Relaxed structures from a DFT study of these cases:
- an O vacancy with added S near the interface of amorphous HfO2 on amorphous InGa3Zn2O8
- an O vacancy near the interface of amorphous HfO2 on amorphous InGa3Zn2O8

They can include metastable forms and reference structures, such as a clean host or a free molecule. Learned potentials proposed many of the starting structures, and made any amorphous part.

A periodic cell (Ga30Hf40In10O159SZn20, charge +3, net moment 1 μB), relaxed in r2SCAN:
260
Lattice="11 0 0 0 11 0 0 0 25.96" pbc="T T T"
O 6.344 8.358 0.028
Ga 0.884 4.799 0.214
O 0.627 1.302 0.39
Ga 1.824 9.327 0.559
O 4.554 5.709 0.743
O 4.316 10.976 0.661
O 0.455 8.106 0.892
O 3.468 8.43 0.895
Zn 4.764 1.886 0.979
O 10.283 5.816 0.973
In 9.753 2.41 1.107
O 7.648 9.96 1.287
Zn 7.248 0.852 1.707
O 1.857 5.507 1.672
O 7.206 5.841 1.695
Zn 7.088 7.908 1.773
In 9.847 9.773 1.795
O 1.109 10.37 1.946
Ga 1.43 1.297 2.127
O 6.228 2.609 2.149
Zn 5.72 4.561 2.079
Ga 4.521 9.767 2.088
O 3.179 2.032 2.181
Ga 0.549 6.761 2.285
O 8.962 7.815 2.317
O 9.308 0.791 2.44
O 0.604 3.044 2.373
Ga 8.914 5.575 2.534
In 3.5 6.763 2.454
O 8.89 3.691 2.558
Zn 2.667 3.842 2.724
O 5.266 8.082 2.84
O 5.813 0.068 2.972
O 1.754 7.855 3.151
O 4.269 4.92 3.395
O 3.398 10.158 3.503
O 10.593 5.81 3.562
Zn 4.075 1.013 3.708
Zn 7.557 2.846 3.658
Ga 1.54 9.666 3.725
Ga 0.19 4.079 3.886
O 1.169 0.767 4.048
O 10.319 9.623 3.953
O 8.169 6.058 4.268
In 10.079 0.782 4.482
In 9.045 7.964 4.485
Ga 6.754 10.671 4.492
O 1.916 4.313 4.564
Ga 5.439 7.912 4.71
O 7.095 8.908 4.712
O 8.012 1.024 4.909
O 3.494 6.954 4.882
O 10.262 2.967 5.016
O 6.622 3.558 5.14
O 3.668 1.999 5.247
Ga 3.479 5.105 5.171
Ga 7.201 5.219 5.538
O 1.626 9.373 5.588
O 5.878 6.457 5.71
O 5.862 0.301 5.976
In 1.879 1.277 5.991
Ga 2.776 8.091 6.12
Zn 5.032 2.931 6.154
O 9.729 7.939 6.445
O 4.585 8.754 6.36
O 10.782 0.347 6.532
Ga 7.432 1.212 6.745
Zn 0.014 9.346 6.674
Ga 10.428 3.436 6.782
O 4.059 4.556 6.852
Ga 4.728 10.453 7.12
O 1.025 2.664 7.311
O 10.495 5.183 7.277
O 7.89 5.271 7.275
O 3.016 0.087 7.396
Zn 5.659 7.276 7.401
O 9.031 2.37 7.516
O 6.247 2.38 7.599
Ga 9.08 6.682 7.615
O 2.026 7.512 7.698
O 8.258 10.827 7.75
Ga 9.884 0.683 8.162
Zn 0.917 5.959 8.171
O 7.375 7.732 8.229
In 7.661 3.678 8.641
O 0.376 9.865 8.659
O 5.717 10.534 8.671
Ga 4.204 4.727 8.764
Ga 7.409 9.509 8.835
O 4.535 6.715 8.878
Ga 2.175 10.389 8.883
Zn 1.815 2.643 8.981
Zn 5.401 1.647 9.223
O 3.779 2.931 9.221
O 10.176 6.968 9.19
Ga 2.836 7.465 9.433
O 2.365 5.524 9.513
O 5.993 4.681 9.632
O 3.443 9.248 9.591
O 1.946 0.813 9.987
O 9.898 1.104 9.983
Ga 10.684 8.715 9.987
O 7.134 2.098 10.06
O 8.904 9.429 10.089
In 6.282 6.717 10.194
O 8.854 4.238 10.356
O 6.362 8.899 10.481
O 1.334 7.873 10.605
Ga 4.84 10.005 10.643
O 1.153 3.218 10.701
Ga 9.521 5.942 10.655
O 4.788 0.84 10.853
Ga 8.311 1.017 10.989
Zn 0.458 0.37 11.072
Ga 1.794 4.948 11.247
O 8.125 6.963 11.159
In 3.194 2.081 11.332
Zn 7.143 3.544 11.495
O 10.975 5.4 11.629
Ga 7.915 8.895 11.633
In 10.294 3.124 11.786
O 3.379 4.123 11.802
O 10.968 9.573 11.829
O 5.008 6.784 11.882
O 7.628 10.776 12.153
O 8.381 2.264 12.415
O 4.526 9.627 12.436
Ga 1.071 8.103 12.51
Ga 4.632 5.164 12.562
O 10.807 1.19 12.666
O 2.055 6.376 12.842
O 6.068 4.083 12.927
O 2.569 1.031 13
Zn 5.595 8.19 13.151
O 7.496 8.37 13.343
O 0.755 3.639 13.38
Zn 10.168 10.419 13.401
O 10.559 7.471 13.499
S 8.675 4.968 13.598
Zn 3.318 10.348 13.685
Hf 0.286 5.572 13.835
O 2.062 8.71 14.049
Hf 7.128 0.73 14.058
Hf 1.144 1.818 14.204
O 4.261 5.302 14.419
Zn 8.728 7.311 14.404
O 5.381 1.903 14.479
Hf 3.147 7.022 14.73
O 8.72 10.6 14.663
O 4.908 8.002 14.949
Hf 5.566 3.884 15.014
O 0.395 10.95 15.092
O 10.478 2.349 15.335
O 1.658 5.709 15.337
O 5.995 10.598 15.31
O 7.965 2.024 15.389
O 2.476 2.337 15.631
O 10.092 5.591 15.558
O 3.162 10.617 15.618
Hf 9.077 3.805 15.928
O 7.045 4.808 15.903
Hf 9.606 0.744 16.081
Hf 4.511 1.042 16.16
O 7.921 7.681 16.19
Hf 1.434 9.533 16.25
Hf 6.17 8.831 16.448
O 2.647 7.724 16.607
O 4.796 3.281 16.748
O 10.95 7.962 16.67
O 0.144 3.951 17.121
Hf 0.76 6.123 17.115
Hf 1.978 3.022 17.416
O 10.29 10.319 17.442
O 5.449 7.152 17.513
O 5.929 1.09 17.616
O 8.591 4.328 17.748
Hf 9.198 8.446 17.726
Hf 6.966 5.751 17.756
O 7.599 9.745 17.757
O 9.406 1.787 17.856
O 3.434 1.659 18.013
O 5.011 9.618 18.01
O 2.125 9.993 17.994
O 2.31 4.93 18.058
Hf 3.675 8.051 18.447
O 0.939 1.723 18.608
O 8.291 6.879 18.739
Hf 5.275 2.729 18.772
Hf 10.136 3.574 18.93
O 10.788 5.702 18.916
O 1.663 7.478 19.022
O 6.012 4.66 19.075
Hf 10.145 0.392 19.2
Hf 6.46 10.878 19.217
Hf 2.709 0.369 19.439
O 10.175 8.418 19.535
O 3.868 6.465 19.732
O 6.955 2.035 19.771
O 4.689 0.879 20.044
Hf 1.806 5.619 19.986
O 3.288 9.384 20.135
O 8.428 10.73 20.081
O 0.81 3.838 20.306
O 8.898 4.473 20.268
O 0.776 10.763 20.265
O 4.232 3.401 20.418
O 9.861 2.034 20.471
Hf 9.5 6.438 20.47
Hf 0.966 8.738 20.553
O 6.186 9.687 20.929
O 2.401 1.571 21.153
Hf 4.744 5.276 21.182
Hf 7.687 3.156 21.266
O 0.429 6.745 21.304
O 8.095 7.632 21.322
Hf 0.578 2.216 21.539
O 6.676 4.856 21.834
O 2.689 5.549 21.796
Hf 8.148 9.579 21.784
Hf 4.418 8.99 21.888
Hf 4.255 1.964 22
O 5.324 7.118 22.043
O 10.306 9.382 21.968
O 2.313 8.393 22.177
O 6.268 2.106 22.5
O 9.153 5.655 22.484
O 4.252 10.916 22.528
O 4.291 3.935 22.899
Hf 7.253 6.616 22.925
O 8.734 2.743 22.956
O 0.5 3.423 23.122
Hf 1.655 6.734 23.119
O 0.454 0.886 23.236
O 7.197 8.662 23.467
O 8.691 10.723 23.47
Hf 10.694 10.104 23.761
Hf 9.693 4.316 23.868
O 3.196 1.685 24.027
O 0.374 8.169 24.029
O 4.319 8.883 24.035
Hf 7.114 2.162 24.395
O 3.131 6.327 24.442
O 0.325 5.75 24.537
O 5.823 5.91 24.46
Hf 3.934 10.827 24.56
O 6.088 0.28 24.665
Hf 1.292 2.136 24.673
O 8.476 6.573 24.733
Hf 4.158 4.431 24.784
O 1.933 10.27 24.96
O 8.057 3.883 25.06
Hf 7.51 9.921 25.075
O 5.448 2.969 25.401
Hf 10.19 7.307 25.414
Hf 4.66 7.403 25.356
O 10.69 3.459 25.536
O 2.348 3.783 25.482
O 9.591 9.393 25.512
Zn 7.234 5.437 25.799
O 8.188 1.228 25.925

A periodic cell (Ga30Hf40In10O159SZn20, charge +4), relaxed in r2SCAN:
260
Lattice="11 0 0 0 11 0 0 0 25.96" pbc="T T T"
Ga 0.901 4.77 0.289
O 0.678 1.306 0.361
Ga 1.884 9.313 0.565
O 4.588 5.69 0.749
O 4.343 10.982 0.677
O 0.628 7.993 0.817
O 3.542 8.44 0.923
Zn 4.833 1.877 1.021
O 10.327 5.777 0.991
In 9.741 2.438 1.073
O 7.722 9.951 1.327
Zn 7.319 0.842 1.719
O 1.912 5.511 1.723
O 7.257 5.864 1.706
Zn 7.155 7.962 1.786
In 9.843 9.832 1.803
O 1.111 10.359 1.916
Ga 1.469 1.319 2.089
Zn 5.789 4.586 2.109
Ga 4.572 9.784 2.12
O 3.227 2.045 2.2
O 6.269 2.636 2.173
O 0.664 3.09 2.312
Ga 0.582 6.783 2.301
O 9.126 7.795 2.293
O 9.384 0.862 2.431
Ga 8.961 5.59 2.54
In 3.532 6.796 2.478
O 8.941 3.708 2.572
Zn 2.751 3.861 2.731
O 5.314 8.092 2.865
O 5.825 0.081 3.014
O 1.775 7.872 3.191
O 4.334 4.966 3.424
O 3.41 10.171 3.502
O 10.645 5.82 3.586
Zn 4.101 1.025 3.723
Zn 7.591 2.868 3.653
Ga 1.555 9.69 3.708
Ga 0.274 4.102 3.843
O 1.234 0.81 4.007
O 10.385 9.678 3.961
O 8.211 6.103 4.274
In 10.149 0.857 4.43
In 9.13 7.995 4.441
Ga 6.822 10.704 4.492
O 1.992 4.299 4.589
Ga 5.539 7.927 4.713
O 7.177 8.94 4.725
O 8.088 1.062 4.885
O 3.546 6.995 4.927
O 10.367 3.013 5.006
O 6.715 3.562 5.202
Ga 3.53 5.146 5.181
O 3.757 1.941 5.334
Ga 7.268 5.248 5.545
O 1.712 9.456 5.601
O 5.932 6.476 5.741
O 5.989 0.355 6.015
In 1.936 1.223 5.978
Ga 2.882 8.191 6.126
Zn 5.107 2.949 6.194
O 9.773 8.019 6.421
O 4.697 8.806 6.385
O 10.87 0.355 6.461
Ga 7.549 1.314 6.71
Ga 10.554 3.549 6.744
Zn 0.081 9.386 6.65
O 4.115 4.581 6.872
Ga 4.827 10.52 7.119
O 10.657 5.318 7.182
O 1.028 2.587 7.343
O 7.973 5.349 7.286
O 9.134 2.457 7.425
Zn 5.755 7.326 7.415
O 3.11 0.08 7.455
Ga 9.2 6.721 7.558
O 6.381 2.436 7.672
O 2.204 7.648 7.769
O 8.37 10.97 7.802
Ga 10.061 0.852 8.048
Zn 1.045 6.109 8.115
O 7.437 7.813 8.283
In 7.809 3.711 8.637
O 0.502 9.897 8.654
O 5.792 10.578 8.703
Ga 4.252 4.762 8.762
Ga 7.438 9.604 8.755
Zn 2.008 2.627 8.899
O 4.674 6.692 8.934
Ga 2.301 10.38 8.948
O 10.255 7.141 9.146
Zn 5.556 1.64 9.244
O 3.91 2.993 9.234
O 2.45 5.621 9.516
Ga 2.963 7.524 9.515
O 9.41 4.307 9.813
O 6.186 4.63 9.824
O 10.178 1.211 9.876
O 3.544 9.3 9.861
O 2.07 0.834 10.009
Ga 10.782 8.814 9.971
O 8.874 9.699 10.122
O 7.493 2.056 10.221
In 6.37 6.735 10.248
Ga 9.646 5.975 10.519
O 1.337 3.271 10.609
O 6.38 8.933 10.575
Ga 8.609 0.652 10.701
O 1.385 7.922 10.65
O 4.932 0.977 10.942
Ga 4.96 10.131 10.856
O 8.267 6.993 11.116
Ga 1.875 5.001 11.211
Zn 0.727 0.372 11.291
In 3.248 2.115 11.344
In 10.4 3.125 11.33
Zn 6.765 3.375 11.392
O 0.027 5.435 11.603
Ga 7.945 8.866 11.617
O 3.425 4.143 11.809
O 10.915 9.582 11.835
O 5.09 6.752 11.96
O 7.893 10.916 12.238
O 8.623 4.037 12.33
O 10.445 1.286 12.49
Ga 1.015 8.088 12.52
Ga 4.651 5.149 12.643
O 2.262 0.873 12.814
O 2.072 6.327 12.825
O 4.965 10.015 12.781
O 5.897 3.817 13.002
Zn 5.574 8.165 13.241
Zn 9.827 10.516 13.236
O 0.707 3.565 13.269
O 7.475 8.42 13.305
O 10.509 7.378 13.534
S 8.128 4.672 13.7
Hf 0.334 5.477 13.742
Zn 3.259 10.356 13.682
O 2.124 8.673 13.927
Hf 6.752 0.265 14.071
Hf 0.936 1.776 14.15
O 4.132 5.214 14.46
Zn 8.838 7.781 14.503
O 5.135 1.637 14.578
O 9.496 4.985 14.648
Hf 3.097 7.009 14.744
O 8.553 10.258 14.735
O 4.888 7.856 15.007
O 0.238 10.856 14.988
Hf 5.238 3.64 15.075
O 7.738 1.66 15.199
O 10.248 2.227 15.207
O 1.484 5.789 15.323
O 2.262 2.264 15.534
O 5.793 10.364 15.502
O 2.976 10.517 15.626
Hf 8.715 3.412 15.889
Hf 9.475 0.53 15.984
O 6.768 4.445 15.986
O 7.902 7.539 16.219
Hf 4.362 0.813 16.32
Hf 1.297 9.514 16.334
O 2.58 7.691 16.641
Hf 6.124 8.66 16.581
O 10.845 7.843 16.656
O 4.402 3.155 16.809
O 0.253 4.108 16.979
Hf 2 3.037 17.346
Hf 0.938 6.173 17.274
O 10.274 10.273 17.416
O 8.716 4.472 17.534
O 9.201 1.817 17.624
O 5.4 7.034 17.591
O 5.861 1.05 17.652
Hf 6.988 5.648 17.732
Hf 9.162 8.366 17.809
O 7.556 9.658 17.789
O 3.259 1.482 18.049
O 4.926 9.558 18.033
O 2.395 4.913 18.129
O 2.002 9.967 18.05
O 0.689 1.915 18.461
Hf 3.66 7.96 18.534
Hf 5.196 2.655 18.832
Hf 10.197 3.629 18.793
O 8.225 6.838 18.783
O 6.079 4.47 18.933
O 10.808 5.693 18.921
O 1.669 7.412 19.039
Hf 10.117 0.499 19.119
Hf 6.483 10.868 19.285
O 10.181 8.331 19.544
Hf 2.719 0.263 19.561
O 6.929 1.96 19.78
O 3.873 6.425 19.854
O 8.473 10.704 20.049
O 4.671 0.853 20.078
O 8.858 4.44 20.121
Hf 1.809 5.569 20.096
O 3.281 9.336 20.157
O 0.698 10.797 20.207
O 0.78 3.83 20.303
O 9.81 2.076 20.393
O 4.254 3.415 20.481
Hf 9.482 6.375 20.483
Hf 0.9 8.727 20.614
O 6.208 9.693 20.971
O 2.363 1.59 21.133
Hf 7.702 3.149 21.238
O 0.433 6.722 21.322
O 8.135 7.628 21.335
Hf 4.707 5.264 21.376
Hf 0.515 2.206 21.544
O 6.681 4.855 21.798
Hf 8.189 9.569 21.825
O 2.648 5.486 21.898
Hf 4.415 8.97 21.952
O 10.358 9.376 21.969
Hf 4.245 1.966 22.069
O 5.342 7.122 22.109
O 2.311 8.373 22.185
O 9.149 5.581 22.407
O 6.259 2.103 22.479
O 4.22 10.907 22.53
O 8.736 2.763 22.933
Hf 7.296 6.612 22.947
O 4.302 3.932 22.981
O 0.487 3.427 23.102
O 0.478 0.879 23.225
Hf 1.663 6.723 23.203
O 7.304 8.635 23.496
O 8.753 10.703 23.486
Hf 10.736 10.099 23.8
Hf 9.681 4.348 23.904
O 3.211 1.679 24.025
O 0.352 8.146 24.02
O 4.34 8.886 24.051
Hf 7.137 2.145 24.397
O 5.871 5.893 24.468
O 3.17 6.334 24.462
O 6.108 0.253 24.648
O 0.349 5.734 24.565
Hf 3.959 10.829 24.589
Hf 1.303 2.164 24.657
O 8.578 6.431 24.684
Hf 4.188 4.438 24.891
O 1.959 10.234 24.949
O 8.074 3.847 25.09
Hf 7.551 9.935 25.16
O 5.469 2.941 25.416
Hf 4.729 7.412 25.385
O 10.712 3.453 25.52
O 2.366 3.78 25.518
Hf 10.223 7.3 25.46
O 9.657 9.376 25.541
Zn 7.268 5.423 25.824
O 8.234 1.212 25.867
O 6.395 8.329 25.944

A periodic cell (Ga30Hf40In10O159SZn20, charge +4), relaxed in r2SCAN:
260
Lattice="11 0 0 0 11 0 0 0 25.96" pbc="T T T"
O 6.359 8.397 0.007
Ga 0.9 4.856 0.258
O 0.657 1.344 0.38
Ga 1.857 9.366 0.564
O 4.3 0.005 0.656
O 4.561 5.749 0.737
O 0.638 8.012 0.808
O 3.502 8.473 0.928
Zn 4.792 1.903 1.013
O 10.305 5.837 0.983
In 9.749 2.47 1.106
O 7.729 9.975 1.349
Zn 7.311 0.872 1.736
O 1.874 5.532 1.731
O 7.229 5.899 1.73
Zn 7.134 7.993 1.806
In 9.82 9.854 1.855
O 1.053 10.375 1.932
Ga 1.425 1.324 2.127
Zn 5.757 4.599 2.093
Ga 4.537 9.789 2.098
O 3.18 2.048 2.183
O 6.248 2.644 2.155
Ga 0.539 6.803 2.312
O 9.112 7.817 2.348
O 0.624 3.076 2.379
O 9.375 0.889 2.469
In 3.495 6.796 2.482
O 8.923 3.74 2.586
Ga 8.931 5.621 2.562
Zn 2.675 3.856 2.732
O 5.282 8.092 2.863
O 5.797 0.069 2.973
O 1.72 7.895 3.214
O 4.291 4.918 3.393
O 3.373 10.18 3.478
Zn 7.574 2.869 3.637
O 10.613 5.822 3.597
Zn 4.08 1.019 3.693
Ga 1.525 9.717 3.731
Ga 0.203 4.094 3.898
O 10.338 9.69 4.035
O 1.195 0.789 4.051
O 8.193 6.094 4.32
In 10.11 0.841 4.504
In 9.115 7.979 4.505
Ga 6.775 10.659 4.454
O 1.931 4.322 4.6
Ga 5.52 7.874 4.703
O 7.146 8.904 4.73
O 8.025 1.035 4.868
O 3.516 6.935 4.861
O 10.299 2.974 5.049
O 3.703 2 5.239
O 6.704 3.534 5.188
Ga 3.52 5.085 5.158
Ga 7.256 5.207 5.58
O 1.683 9.463 5.621
O 5.881 6.405 5.724
O 5.879 0.296 5.942
In 1.935 1.275 6
Ga 2.81 8.126 6.041
Zn 5.08 2.912 6.128
O 4.62 8.733 6.332
O 9.756 7.98 6.499
O 10.854 0.412 6.601
Ga 7.432 1.249 6.663
Zn 0.046 9.407 6.672
Ga 10.524 3.406 6.815
O 4.071 4.507 6.86
Ga 4.78 10.421 7.092
O 10.551 5.197 7.184
O 1.179 2.737 7.306
O 7.943 5.235 7.331
Zn 5.625 7.244 7.402
O 3.119 0.14 7.475
O 6.268 2.348 7.606
O 9.104 2.407 7.581
Ga 9.166 6.629 7.596
O 2.1 7.481 7.625
O 8.323 10.855 7.597
Zn 1.154 5.829 7.772
Ga 9.877 0.726 8.192
O 7.35 7.671 8.229
Ga 7.492 9.481 8.55
O 5.828 10.384 8.611
In 7.678 3.62 8.681
Ga 4.222 4.646 8.74
O 0.48 9.853 8.686
O 4.53 6.634 8.88
Ga 2.261 10.408 8.939
Zn 1.904 2.466 9.022
Zn 5.44 1.447 9.181
O 10.131 6.938 9.223
O 2.356 5.433 9.341
O 3.815 2.912 9.407
Ga 2.831 7.407 9.395
O 3.471 9.183 9.604
O 6.005 4.594 9.669
Ga 10.759 8.653 9.919
O 8.912 9.408 9.86
O 2.053 0.802 10.112
O 9.813 1.011 10.065
O 7.143 2.011 10.056
O 0.549 3.241 10.222
In 6.231 6.619 10.216
O 8.721 4.247 10.512
Ga 9.499 5.921 10.65
O 1.374 7.788 10.603
O 6.27 8.718 10.641
Ga 1.436 4.727 10.78
Ga 4.785 9.832 10.798
O 4.932 0.644 10.89
Ga 8.186 0.865 11.015
Zn 0.49 0.372 11.078
O 8.136 6.989 11.242
Ga 7.969 8.841 11.341
In 3.598 2.083 11.515
Zn 6.721 3.4 11.49
O 10.972 5.485 11.64
In 10.052 2.97 11.682
O 4.857 6.471 11.816
O 10.976 9.531 11.762
O 2.655 3.998 11.94
O 7.88 10.47 12.246
O 8.036 2.073 12.518
Ga 4.085 4.993 12.501
Ga 1.101 8.109 12.508
O 4.444 9.35 12.54
O 5.132 3.403 12.611
O 10.734 1.17 12.67
O 2.568 0.995 12.967
O 2.11 6.498 12.989
Zn 5.454 7.806 13.134
S 7.583 5.37 13.242
Zn 10.132 10.357 13.338
O 10.521 7.463 13.445
O 0.129 3.563 13.482
Hf 0.341 5.571 13.743
O 7.267 6.874 13.701
Zn 3.294 10.305 13.663
Hf 7.293 0.754 14.113
Hf 1.165 1.85 14.129
O 1.973 8.733 14.161
O 4.18 5.268 14.369
O 7.283 4.481 14.627
Zn 9.064 7.346 14.739
O 8.788 10.525 14.737
O 5.519 1.788 14.828
Hf 3.079 7.007 14.786
Hf 5.37 3.769 14.983
O 4.883 7.907 15.002
O 0.404 10.935 15.015
O 9.818 5.515 15.099
O 8.307 1.99 15.329
O 2.56 2.775 15.314
O 6.127 10.425 15.253
O 1.536 5.726 15.393
O 3.054 10.692 15.56
O 10.952 2.271 15.771
Hf 9.313 3.78 15.881
Hf 9.756 0.71 16.135
Hf 1.407 9.543 16.2
Hf 4.701 0.548 16.34
O 7.952 7.708 16.253
Hf 6.18 8.722 16.435
O 10.823 7.959 16.638
O 2.564 7.725 16.656
O 5.542 4.053 16.926
Hf 1.806 3.06 17.142
O 10.998 4.22 17.109
Hf 0.841 6.284 17.245
O 8.358 4.403 17.439
O 10.238 10.326 17.52
O 4.829 9.811 17.615
O 6.069 1.225 17.667
O 5.431 7.224 17.657
O 3.531 1.89 17.76
O 9.446 1.877 17.879
Hf 9.113 8.471 17.858
O 7.474 9.693 17.913
O 2.131 10.052 17.941
O 2.262 4.852 18.05
Hf 6.804 5.695 17.958
O 1.031 1.732 18.485
Hf 3.61 8.152 18.489
Hf 5.288 2.842 18.795
O 8.194 6.877 18.801
O 10.748 5.786 18.945
Hf 10.088 3.69 18.964
O 1.63 7.503 18.995
Hf 10.171 0.495 19.247
Hf 6.554 0.05 19.327
Hf 2.689 0.531 19.325
O 6.026 4.788 19.448
O 10.149 8.422 19.593
O 3.803 6.516 19.747
O 6.942 2.141 19.837
O 4.665 0.959 19.918
Hf 1.804 5.635 20.023
O 8.763 4.539 20.134
O 3.356 9.471 20.074
O 8.477 10.838 20.136
O 0.821 10.809 20.203
O 0.737 3.891 20.279
O 4.217 3.447 20.439
O 9.906 2.124 20.474
Hf 9.48 6.484 20.514
Hf 0.932 8.8 20.616
O 6.223 9.808 20.962
O 2.388 1.65 21.1
Hf 4.738 5.339 21.25
O 0.439 6.781 21.313
Hf 7.641 3.28 21.373
O 8.129 7.71 21.375
Hf 0.584 2.298 21.601
O 2.665 5.557 21.816
Hf 4.422 9.067 21.895
Hf 8.183 9.65 21.869
Hf 4.226 2.047 22.047
O 6.65 4.919 21.991
O 5.343 7.201 22.029
O 10.368 9.48 21.97
O 2.334 8.433 22.132
O 9.143 5.62 22.408
O 6.25 2.159 22.512
O 4.249 10.991 22.509
O 4.282 3.997 22.932
O 8.727 2.827 22.996
Hf 7.27 6.687 22.974
O 0.505 3.516 23.142
O 0.482 0.956 23.242
Hf 1.671 6.771 23.154
O 7.273 8.717 23.52
O 8.759 10.763 23.523
Hf 10.754 10.165 23.818
O 3.195 1.739 24.01
Hf 9.663 4.423 23.952
O 0.365 8.203 23.992
O 4.322 8.944 24.021
Hf 7.121 2.202 24.449
O 3.162 6.386 24.427
O 0.353 5.798 24.55
O 5.853 5.982 24.482
Hf 3.953 10.882 24.566
O 6.098 0.31 24.676
Hf 1.302 2.222 24.695
O 8.577 6.477 24.689
Hf 4.181 4.503 24.843
O 1.933 10.291 24.945
O 8.063 3.906 25.145
Hf 7.548 9.992 25.188
O 5.443 3.002 25.418
Hf 10.235 7.366 25.447
Hf 4.695 7.482 25.386
O 10.711 3.511 25.548
O 2.367 3.846 25.509
O 9.661 9.416 25.551
Zn 7.245 5.495 25.84
O 8.226 1.251 25.893
